Relaxed structures: amorphous Al0.8Nd0.2O0.91N0.39 on GaN

The learned potential PET-MAD made the insulator by melting and quenching. DFT then relaxed each cell, the stacks only partly.

A periodic stack with two interfaces, and hydrogen caps where the channel is cut (Al45Ga120H18N144Nd11O57), relaxed in r2SCAN:
395
Lattice="9.5674 5.5237 0 -9.5674 5.5237 0 0 0 47.2649" pbc="T T T"
Ga -1.674 8.266 0.039
Ga 1.568 8.275 0.001
Ga 1.53 2.78 0.089
Ga 4.759 2.782 0.089
Ga 6.354 5.511 0.109
Ga -0.061 5.507 0.182
Ga 3.184 5.532 0.165
N -0.074 1.844 0.545
N -4.824 4.6 0.497
N -1.671 4.576 0.586
N 7.964 4.601 0.643
N 6.326 7.365 0.611
N 1.546 10.114 0.594
N 3.14 1.858 0.658
N 1.562 4.607 0.715
N 4.772 4.607 0.715
N -3.244 7.34 0.66
N -0.041 7.379 0.662
N 3.127 7.374 0.693
Ga -0.025 1.839 2.536
Ga -4.788 4.605 2.506
Ga 3.183 1.837 2.596
Ga -3.193 1.854 2.556
Ga -7.979 4.607 2.558
Ga -1.623 4.586 2.556
Ga 1.593 4.6 2.647
Ga 4.789 4.603 2.644
Ga -3.194 7.353 2.599
Ga 0.001 7.377 2.611
Ga 3.187 7.38 2.616
Ga -1.587 10.13 2.59
N 0 0 3.237
N -4.784 2.762 3.237
N -1.595 2.762 3.237
N 1.595 2.762 3.237
N 4.784 2.762 3.237
N -6.378 5.524 3.237
N -3.189 5.524 3.237
N 0 5.524 3.237
N 3.189 5.524 3.237
N 6.378 5.524 3.237
N -1.595 8.286 3.237
N 1.595 8.286 3.237
Ga 0 0 5.194
Ga -4.784 2.762 5.194
Ga -1.595 2.762 5.194
Ga 1.595 2.762 5.194
Ga 4.784 2.762 5.194
Ga -6.378 5.524 5.194
Ga -3.189 5.524 5.194
Ga 0 5.524 5.194
Ga 3.189 5.524 5.194
Ga 6.378 5.524 5.194
Ga -1.595 8.286 5.194
Ga 1.595 8.286 5.194
N -3.189 1.841 5.835
N 0 1.841 5.835
N 3.189 1.841 5.835
N -7.973 4.603 5.835
N -4.784 4.603 5.835
N -1.595 4.603 5.835
N 1.595 4.603 5.835
N 4.784 4.603 5.835
N 7.973 4.603 5.835
N -3.189 7.365 5.835
N 0 7.365 5.835
N 3.189 7.365 5.835
Ga -3.189 1.841 7.792
Ga 0 1.841 7.792
Ga 3.189 1.841 7.792
Ga -7.973 4.603 7.792
Ga -4.784 4.603 7.792
Ga -1.595 4.603 7.792
Ga 1.595 4.603 7.792
Ga 4.784 4.603 7.792
Ga 7.973 4.603 7.792
Ga -3.189 7.365 7.792
Ga 0 7.365 7.792
Ga 3.189 7.365 7.792
N 0 0 8.432
N -4.784 2.762 8.432
N -1.595 2.762 8.432
N 1.595 2.762 8.432
N 4.784 2.762 8.432
N -6.378 5.524 8.432
N -3.189 5.524 8.432
N 0 5.524 8.432
N 3.189 5.524 8.432
N 6.378 5.524 8.432
N -1.595 8.286 8.432
N 1.595 8.286 8.432
Ga 0 0 10.389
Ga -4.784 2.762 10.389
Ga -1.595 2.762 10.389
Ga 1.595 2.762 10.389
Ga 4.784 2.762 10.389
Ga -6.378 5.524 10.389
Ga -3.189 5.524 10.389
Ga 0 5.524 10.389
Ga 3.189 5.524 10.389
Ga 6.378 5.524 10.389
Ga -1.595 8.286 10.389
Ga 1.595 8.286 10.389
N -3.189 1.841 11.029
N 0 1.841 11.029
N 3.189 1.841 11.029
N -7.973 4.603 11.029
N -4.784 4.603 11.029
N -1.595 4.603 11.029
N 1.595 4.603 11.029
N 4.784 4.603 11.029
N 7.973 4.603 11.029
N -3.189 7.365 11.029
N 0 7.365 11.029
N 3.189 7.365 11.029
H -3.189 1.841 12.049
H 0 1.841 12.049
H 3.189 1.841 12.049
H -7.973 4.603 12.049
H -1.595 4.603 12.049
H 4.784 4.603 12.049
H -3.189 7.365 12.049
H 0 7.365 12.049
H 3.189 7.365 12.049
H -3.189 1.841 16.009
H 0 1.841 16.009
H 3.189 1.841 16.009
H -7.973 4.603 16.009
H -1.595 4.603 16.009
H 4.784 4.603 16.009
H -3.189 7.365 16.009
H 0 7.365 16.009
H 3.189 7.365 16.009
N -3.189 1.841 17.029
N 0 1.841 17.029
N 3.189 1.841 17.029
N -7.973 4.603 17.029
N -4.784 4.603 17.029
N -1.595 4.603 17.029
N 1.595 4.603 17.029
N 4.784 4.603 17.029
N 7.973 4.603 17.029
N -3.189 7.365 17.029
N 0 7.365 17.029
N 3.189 7.365 17.029
Ga 0 0 17.669
Ga -4.784 2.762 17.669
Ga -1.595 2.762 17.669
Ga 1.595 2.762 17.669
Ga 4.784 2.762 17.669
Ga -6.378 5.524 17.669
Ga -3.189 5.524 17.669
Ga 0 5.524 17.669
Ga 3.189 5.524 17.669
Ga 6.378 5.524 17.669
Ga -1.595 8.286 17.669
Ga 1.595 8.286 17.669
N 0 0 19.626
N -4.784 2.762 19.626
N -1.595 2.762 19.626
N 1.595 2.762 19.626
N 4.784 2.762 19.626
N -6.378 5.524 19.626
N -3.189 5.524 19.626
N 0 5.524 19.626
N 3.189 5.524 19.626
N 6.378 5.524 19.626
N -1.595 8.286 19.626
N 1.595 8.286 19.626
Ga -3.189 1.841 20.266
Ga 0 1.841 20.266
Ga 3.189 1.841 20.266
Ga -7.973 4.603 20.266
Ga -4.784 4.603 20.266
Ga -1.595 4.603 20.266
Ga 1.595 4.603 20.266
Ga 4.784 4.603 20.266
Ga 7.973 4.603 20.266
Ga -3.189 7.365 20.266
Ga 0 7.365 20.266
Ga 3.189 7.365 20.266
N -3.189 1.841 22.223
N 0 1.841 22.223
N 3.189 1.841 22.223
N -7.973 4.603 22.223
N -4.784 4.603 22.223
N -1.595 4.603 22.223
N 1.595 4.603 22.223
N 4.784 4.603 22.223
N 7.973 4.603 22.223
N -3.189 7.365 22.223
N 0 7.365 22.223
N 3.189 7.365 22.223
Ga 0 0 22.863
Ga -4.784 2.762 22.863
Ga -1.595 2.762 22.863
Ga 1.595 2.762 22.863
Ga 4.784 2.762 22.863
Ga -6.378 5.524 22.863
Ga -3.189 5.524 22.863
Ga 0 5.524 22.863
Ga 3.189 5.524 22.863
Ga 6.378 5.524 22.863
Ga -1.595 8.286 22.863
Ga 1.595 8.286 22.863
N 0 0 24.82
N -4.784 2.762 24.82
N -1.595 2.762 24.82
N 1.595 2.762 24.82
N 4.784 2.762 24.82
N -6.378 5.524 24.82
N -3.189 5.524 24.82
N 0 5.524 24.82
N 3.189 5.524 24.82
N 6.378 5.524 24.82
N -1.595 8.286 24.82
N 1.595 8.286 24.82
Ga 1.603 4.612 25.437
Ga 3.196 7.37 25.443
Ga -3.183 1.842 25.489
Ga -0.004 1.846 25.467
Ga -7.964 4.609 25.496
Ga -4.771 4.61 25.471
Ga -1.597 4.609 25.47
Ga 4.796 4.603 25.452
Ga -6.362 7.36 25.461
Ga -3.184 7.361 25.48
Ga 0.001 7.37 25.474
Ga -1.587 10.128 25.494
N -3.119 1.858 27.447
N -4.715 4.647 27.401
N -1.559 4.636 27.407
N 1.674 4.616 27.372
N 4.865 4.613 27.373
N -6.322 7.358 27.427
N -3.152 7.373 27.437
N 0.03 7.395 27.425
N 3.235 7.388 27.362
N 0.04 1.881 27.459
N -7.918 4.632 27.502
N -1.511 10.14 27.47
Ga 1.674 2.79 27.93
Ga 3.288 5.553 27.974
Ga 1.651 8.271 28.039
Ga 0.053 0.047 28.113
Ga -4.729 2.794 28.081
Ga -1.571 2.828 28.083
Ga 4.837 2.8 28.075
Ga -6.283 5.516 28.106
Ga -3.13 5.535 28.125
Ga 0.066 5.543 28.069
Ga 6.45 5.543 28.119
Ga -1.571 8.286 28.09
N -4.93 2.947 29.896
O 6.384 5.338 29.908
N 0.195 5.369 29.9
N 3.344 5.566 29.903
O 1.74 8.155 29.914
O 0.125 0.326 30.02
O 1.812 2.768 29.957
N 4.833 2.826 30.013
O -1.269 3.02 29.974
O -5.986 5.731 30.006
O -1.706 8.164 29.984
N -3.054 5.526 30.121
Al 1.775 4.744 30.417
Al 3.302 7.408 30.429
Al 0.095 2.021 30.54
Al 4.92 4.68 30.523
Al -1.352 4.823 30.649
Al -3.192 7.379 30.636
Al -4.624 4.538 30.657
Al -6.194 7.397 30.667
Nd 0.079 9.13 31.145
O 0.322 2.428 32.192
O 1.946 4.749 32.184
O 3.207 7.334 32.222
O 4.848 4.915 32.293
O -4.76 4.233 32.423
O -0.903 5.154 32.422
O -6.235 7.26 32.409
O -3.473 7.445 32.37
Al 0.455 4.043 32.894
Al 3.348 5.655 32.876
Al 3.376 8.866 33.139
N -0.891 8.403 33.174
O 1.716 9.531 33.214
Al -4.792 7.02 33.476
Nd 6.596 4.008 33.642
Al -1.096 6.552 33.7
Nd 1.61 1.163 33.971
Al -3.982 4.297 34.211
Al 0.558 8.658 34.383
O -5.232 5.655 34.497
O -2.577 5.855 34.484
O 3.177 5.773 34.572
O -0.556 1.187 34.719
O -5.521 3.191 34.733
N 0.607 3.823 34.658
O -4.516 8.238 34.769
N -2.815 3.102 34.979
N 0.339 6.819 35.026
Al -1.003 2.9 35.071
Al 1.554 5.398 35.239
O 6.776 5.004 35.72
N 2.486 1.704 36.047
Nd 5.202 7.085 35.992
N 0.646 9.46 36.101
Al -2.698 6.146 36.199
Al -5.327 7.778 36.332
O -1.994 7.763 36.446
Nd -6.434 4.699 36.713
Al -0.105 7.768 36.696
Al 1.425 3.029 36.785
O 2.082 4.715 36.765
Nd 8.82 5.825 36.773
O -0.378 2.795 36.898
Al -2.979 9.254 36.935
O -4.331 6.347 36.972
O -2.338 4.894 37.47
O 3.823 8.087 37.486
N 4.857 3.572 37.6
O -2.731 1.784 37.882
Al -1.68 3.306 38.004
Al 3.22 4.393 38.128
O -1.879 9.733 38.229
N 0.245 7.295 38.429
O 2.094 3.043 38.506
Al -3.707 5.551 38.52
O -7.897 5.837 38.79
O -5.047 4.58 38.897
O 3.134 5.706 39.219
Al 3.982 8.423 39.215
Nd 0.406 9.557 39.439
O -2.748 6.649 39.468
Al 1.672 6.609 39.567
Al -2.68 1.722 39.712
Al 2.242 1.78 39.723
Al -0.963 6.692 39.733
N -1.454 3.09 39.781
Nd -3.472 8.867 39.878
N 2.366 8.343 40.134
O 5.236 7.719 40.325
O -5.603 7.648 40.434
O 7.118 5.66 40.537
N 0.327 5.586 40.588
O -1.239 8.284 40.687
Al -0.065 3.586 40.841
O 1.135 2.242 41.03
Al 2.525 9.26 41.738
Al -5.476 6.959 42.07
Al 5.092 7.757 42.105
O 0.756 9.581 42.114
N -6.308 5.341 42.23
Al 7.271 5.839 42.272
Al -0.723 8.597 42.322
Al 0.372 5.694 42.447
O -1.1 1.475 42.742
O -0.397 4.053 42.663
O -3.319 3.415 42.756
O 3.456 8.164 42.845
O -3.868 7.359 42.874
N 5.655 6.271 43.024
O -1.82 9.819 43.081
Nd 1.15 0.765 43.202
N -0.782 7.004 43.227
O 3.097 2.413 43.26
Al -1.67 3.058 43.415
N 1.996 5.717 43.399
Nd 4.348 4.454 43.764
Al -2.599 7.075 44.125
Nd -4.953 4.569 44.176
Al 2.903 7.182 44.423
Al 6.059 7.078 44.753
Al 1.537 4.79 44.918
Al -0.082 7.262 44.912
Al -1.669 10.002 44.886
Al 3.156 2.041 45.003
N -2.085 2.667 45.164
O -3.203 5.811 45.233
N -6.671 5.832 45.284
N 4.467 7.884 45.288
O 1.502 7.969 45.344
O -0.221 10.873 45.294
O 1.69 3.073 45.443
O 6.406 5.365 45.449
N -1.636 8.225 45.399
O 4.579 2.923 45.516
O 3.086 5.488 45.581
O 0.106 5.59 45.586
Ga -1.697 2.757 46.982
Ga -6.47 5.544 47.127
Ga -3.214 5.548 47.115
Ga 9.551 5.525 47.14
Ga 4.696 8.228 47.152

A periodic stack with two interfaces, and hydrogen caps where the channel is cut (Al45Ga120H18N144Nd11O57), relaxed in r2SCAN:
395
Lattice="9.5674 5.5237 0 -9.5674 5.5237 0 0 0 47.4539" pbc="T T T"
Ga 0.013 5.507 0.036
Ga -1.57 8.263 0.004
Ga 1.695 2.809 0.067
Ga 9.56 5.525 0.06
Ga -6.38 5.602 0.072
Ga 1.643 8.299 0.128
N -3.138 1.893 0.563
N 0.045 1.871 0.566
N -1.616 4.597 0.585
N 4.784 4.647 0.612
N 7.941 4.617 0.613
N -3.177 7.38 0.607
N 3.264 1.895 0.687
N -7.968 4.642 0.67
N -4.798 4.649 0.666
N 1.623 4.635 0.69
N 0.04 7.354 0.667
N 3.247 7.423 0.686
Ga -3.179 1.851 2.548
Ga 0 1.854 2.567
Ga 3.206 1.853 2.611
Ga -7.97 4.611 2.619
Ga -4.784 4.606 2.599
Ga -1.603 4.596 2.559
Ga 1.603 4.612 2.606
Ga 4.78 4.606 2.563
Ga 7.958 4.603 2.582
Ga -3.195 7.367 2.567
Ga 0.003 7.358 2.609
Ga 3.203 7.366 2.61
N 0 0 3.237
N -4.784 2.762 3.237
N -1.595 2.762 3.237
N 1.595 2.762 3.237
N 4.784 2.762 3.237
N -6.378 5.524 3.237
N -3.189 5.524 3.237
N 0 5.524 3.237
N 3.189 5.524 3.237
N 6.378 5.524 3.237
N -1.595 8.286 3.237
N 1.595 8.286 3.237
Ga 0 0 5.194
Ga -4.784 2.762 5.194
Ga -1.595 2.762 5.194
Ga 1.595 2.762 5.194
Ga 4.784 2.762 5.194
Ga -6.378 5.524 5.194
Ga -3.189 5.524 5.194
Ga 0 5.524 5.194
Ga 3.189 5.524 5.194
Ga 6.378 5.524 5.194
Ga -1.595 8.286 5.194
Ga 1.595 8.286 5.194
N -3.189 1.841 5.835
N 0 1.841 5.835
N 3.189 1.841 5.835
N -7.973 4.603 5.835
N -4.784 4.603 5.835
N -1.595 4.603 5.835
N 1.595 4.603 5.835
N 4.784 4.603 5.835
N 7.973 4.603 5.835
N -3.189 7.365 5.835
N 0 7.365 5.835
N 3.189 7.365 5.835
Ga -3.189 1.841 7.791
Ga 0 1.841 7.791
Ga 3.189 1.841 7.791
Ga -7.973 4.603 7.791
Ga -4.784 4.603 7.791
Ga -1.595 4.603 7.791
Ga 1.595 4.603 7.791
Ga 4.784 4.603 7.791
Ga 7.973 4.603 7.791
Ga -3.189 7.365 7.791
Ga 0 7.365 7.791
Ga 3.189 7.365 7.791
N 0 0 8.432
N -4.784 2.762 8.432
N -1.595 2.762 8.432
N 1.595 2.762 8.432
N 4.784 2.762 8.432
N -6.378 5.524 8.432
N -3.189 5.524 8.432
N 0 5.524 8.432
N 3.189 5.524 8.432
N 6.378 5.524 8.432
N -1.595 8.286 8.432
N 1.595 8.286 8.432
Ga 0 0 10.389
Ga -4.784 2.762 10.389
Ga -1.595 2.762 10.389
Ga 1.595 2.762 10.389
Ga 4.784 2.762 10.389
Ga -6.378 5.524 10.389
Ga -3.189 5.524 10.389
Ga 0 5.524 10.389
Ga 3.189 5.524 10.389
Ga 6.378 5.524 10.389
Ga -1.595 8.286 10.389
Ga 1.595 8.286 10.389
N -3.189 1.841 11.029
N 0 1.841 11.029
N 3.189 1.841 11.029
N -7.973 4.603 11.029
N -4.784 4.603 11.029
N -1.595 4.603 11.029
N 1.595 4.603 11.029
N 4.784 4.603 11.029
N 7.973 4.603 11.029
N -3.189 7.365 11.029
N 0 7.365 11.029
N 3.189 7.365 11.029
H -3.189 1.841 12.049
H 0 1.841 12.049
H 3.189 1.841 12.049
H -7.973 4.603 12.049
H -1.595 4.603 12.049
H 4.784 4.603 12.049
H -3.189 7.365 12.049
H 0 7.365 12.049
H 3.189 7.365 12.049
H -3.189 1.841 16.009
H 0 1.841 16.009
H 3.189 1.841 16.009
H -7.973 4.603 16.009
H -1.595 4.603 16.009
H 4.784 4.603 16.009
H -3.189 7.365 16.009
H 0 7.365 16.009
H 3.189 7.365 16.009
N -3.189 1.841 17.029
N 0 1.841 17.029
N 3.189 1.841 17.029
N -7.973 4.603 17.029
N -4.784 4.603 17.029
N -1.595 4.603 17.029
N 1.595 4.603 17.029
N 4.784 4.603 17.029
N 7.973 4.603 17.029
N -3.189 7.365 17.029
N 0 7.365 17.029
N 3.189 7.365 17.029
Ga 0 0 17.669
Ga -4.784 2.762 17.669
Ga -1.595 2.762 17.669
Ga 1.595 2.762 17.669
Ga 4.784 2.762 17.669
Ga -6.378 5.524 17.669
Ga -3.189 5.524 17.669
Ga 0 5.524 17.669
Ga 3.189 5.524 17.669
Ga 6.378 5.524 17.669
Ga -1.595 8.286 17.669
Ga 1.595 8.286 17.669
N 0 0 19.626
N -4.784 2.762 19.626
N -1.595 2.762 19.626
N 1.595 2.762 19.626
N 4.784 2.762 19.626
N -6.378 5.524 19.626
N -3.189 5.524 19.626
N 0 5.524 19.626
N 3.189 5.524 19.626
N 6.378 5.524 19.626
N -1.595 8.286 19.626
N 1.595 8.286 19.626
Ga -3.189 1.841 20.266
Ga 0 1.841 20.266
Ga 3.189 1.841 20.266
Ga -7.973 4.603 20.266
Ga -4.784 4.603 20.266
Ga -1.595 4.603 20.266
Ga 1.595 4.603 20.266
Ga 4.784 4.603 20.266
Ga 7.973 4.603 20.266
Ga -3.189 7.365 20.266
Ga 0 7.365 20.266
Ga 3.189 7.365 20.266
N -3.189 1.841 22.223
N 0 1.841 22.223
N 3.189 1.841 22.223
N -7.973 4.603 22.223
N -4.784 4.603 22.223
N -1.595 4.603 22.223
N 1.595 4.603 22.223
N 4.784 4.603 22.223
N 7.973 4.603 22.223
N -3.189 7.365 22.223
N 0 7.365 22.223
N 3.189 7.365 22.223
Ga 0 0 22.863
Ga -4.784 2.762 22.863
Ga -1.595 2.762 22.863
Ga 1.595 2.762 22.863
Ga 4.784 2.762 22.863
Ga -6.378 5.524 22.863
Ga -3.189 5.524 22.863
Ga 0 5.524 22.863
Ga 3.189 5.524 22.863
Ga 6.378 5.524 22.863
Ga -1.595 8.286 22.863
Ga 1.595 8.286 22.863
N 0 0 24.82
N -4.784 2.762 24.82
N -1.595 2.762 24.82
N 1.595 2.762 24.82
N 4.784 2.762 24.82
N -6.378 5.524 24.82
N -3.189 5.524 24.82
N 0 5.524 24.82
N 3.189 5.524 24.82
N 6.378 5.524 24.82
N -1.595 8.286 24.82
N 1.595 8.286 24.82
Ga 7.97 4.608 25.436
Ga -3.199 7.362 25.411
Ga 1.59 10.123 25.436
Ga 0.002 1.847 25.486
Ga 3.171 1.833 25.475
Ga -4.782 4.587 25.474
Ga -1.585 4.615 25.474
Ga 1.579 4.593 25.543
Ga 4.787 4.615 25.478
Ga 0 7.35 25.46
Ga 3.189 7.36 25.497
Ga 6.378 7.361 25.479
N -3.252 7.348 27.328
N -4.772 4.508 27.444
N -1.606 4.632 27.42
N 7.959 4.598 27.361
N -6.423 7.302 27.413
N -0.023 7.333 27.383
N 6.371 7.33 27.447
N 1.564 10.101 27.357
N -0.056 1.829 27.453
N 1.553 4.556 27.521
N 4.792 4.626 27.46
N 3.17 7.332 27.509
Ga 4.724 2.742 27.933
Ga -1.645 8.259 27.927
Ga -1.624 2.804 28.022
Ga -6.39 5.45 28.021
Ga -3.229 5.534 27.975
Ga 1.54 8.269 28.011
Ga -0.014 11.025 27.986
Ga 3.147 5.474 28.12
Ga 6.43 5.5 28.105
Ga 4.786 8.189 28.16
Ga 1.526 2.661 28.282
Ga -0.026 5.538 28.255
O -6.466 4.764 29.722
O 4.732 2.78 29.806
N -1.844 8.344 29.785
O 0.062 10.705 29.841
O -1.976 3.129 29.857
O -3.328 5.776 29.877
O 1.238 8.28 29.877
O 3.265 5.294 30.016
O 6.998 5.674 30.023
N 1.727 2.486 30.093
N -0.378 5.781 30.112
O 5.035 7.598 30.075
Al -3.354 7.546 30.45
Al -0.276 7.552 30.549
Al 1.544 9.95 30.537
Al 3.193 3.493 30.554
Al -1.827 4.811 30.584
Al -1.373 9.93 30.577
Al -2.822 1.797 30.746
Al 3.815 6.622 31.141
Nd -5.054 4.451 31.576
Al 1.673 1.744 31.849
O -0.482 8.889 31.851
O -7.671 5.364 31.96
O 3.289 8.082 31.998
O -2.601 4.72 32.122
O -3.43 7.753 32.172
N 3.131 2.934 32.28
N -2.566 1.941 32.516
O 4.21 5.604 32.532
Al -4.968 7.634 33.02
O -5.44 5.98 33.194
Al -1.215 1.149 33.388
N 0.546 1.666 33.353
Al -2.561 3.562 33.439
Al 3.375 4.33 33.481
O -4.264 3.742 34.026
Nd -1.784 8.205 34.017
Nd 4.024 7.265 34.222
Nd -8.426 5.096 34.282
N 8.25 5.141 34.332
O 4.54 3.219 34.422
N 2.157 5.068 34.541
O -1.399 3.682 34.741
Al -4.771 5.307 34.69
N -3.455 6.456 35.148
O -0.265 6.921 35.052
Nd 0.807 3.228 35.225
O -6.258 5.148 35.648
Al 1.272 6.229 35.651
Al 7.05 5.387 35.812
Al -4.225 7.952 35.829
N 5.468 6.504 35.932
N 2.569 7.503 36.21
N -2.849 9.095 36.222
Nd -1.757 5.43 36.493
O 1.363 1.233 36.679
O 0.586 5.054 36.932
N 0.203 9.524 36.997
Al -6.547 6.105 37.121
Al 3.96 6.569 37.132
N -1.605 0.938 37.16
Al -3.085 2.007 37.16
O -5.395 7.503 37.159
Al 0.036 0.246 37.435
Al -1.463 8.778 37.427
Al 1.832 8.796 37.38
O -2.496 3.577 37.705
O 3.442 5.174 38.071
O -1.423 7.13 38.055
O 5.042 7.385 38.357
N -6.827 4.918 38.539
Nd 4.916 3.644 38.633
O 2.195 7.798 38.847
O -2.366 9.55 38.842
O 0.108 0.428 39.329
Nd -0.984 2.752 39.303
Nd 1.385 5.711 39.261
Al 3.105 9.011 39.695
Al 8.049 5.137 39.91
O -0.737 4.885 39.998
Al -7.844 5.568 40.098
Al 5.307 7.105 40.052
Nd -1.801 7.137 40.328
N 7.061 6.687 40.434
O 4.405 3.049 40.74
O -5.069 3.053 40.801
O 4.233 5.948 40.944
O 2.337 1.353 41.106
N -0.989 9.381 41.085
N 2.046 9.56 41.136
O 1.895 4.177 41.227
N 0.336 6.747 41.362
Al 0.589 8.521 41.682
N -0.49 2.869 41.816
Al 3.62 4.236 41.768
Al -0.088 4.882 41.808
O -3.603 6.855 41.808
Al -5.409 6.995 41.88
Al -1.916 1.77 42.09
Al 1.355 2.583 42.252
Al -6.058 3.892 42.253
Al 4.483 6.694 42.557
Al -1.428 9.836 42.754
O 3.342 2.624 43.085
O 6.052 7.432 43.065
O -1.398 5.191 43.185
N -5.443 5.347 43.156
O 8.246 6.006 43.19
O 3.293 7.84 43.211
O 4.338 5.074 43.253
O 0.067 9.028 43.396
O 0.957 4.123 43.555
O -2.85 9.264 43.552
O 1.189 1.426 43.772
Nd -2.723 6.934 43.935
Al -0.71 4.102 44.356
Al -0.353 1.098 44.517
Al 2.773 1.68 44.546
Al 5.418 4.41 44.533
Al -3.3 1.995 44.857
Al -4.995 4.817 44.864
Al 1.772 4.614 45.044
Al 3.114 7.571 44.995
Al 0.15 9.058 45.098
N -1.482 2.541 45.236
N -4.839 2.962 45.483
O 5.046 2.993 45.525
O 6.113 5.808 45.508
O -3.47 5.467 45.579
N 2.964 5.852 45.558
O -0.06 10.787 45.644
O 2.151 2.969 45.713
O 0.099 4.992 45.713
O -6.266 5.857 45.674
O -1.21 8.116 45.668
O 1.716 8.481 45.685
Ga -1.526 2.784 47.259
Ga -4.763 2.839 47.426
Ga 4.822 2.82 47.353
Ga -3.216 5.541 47.423
Ga 3.193 5.601 47.4
Ga 6.348 5.567 47.41
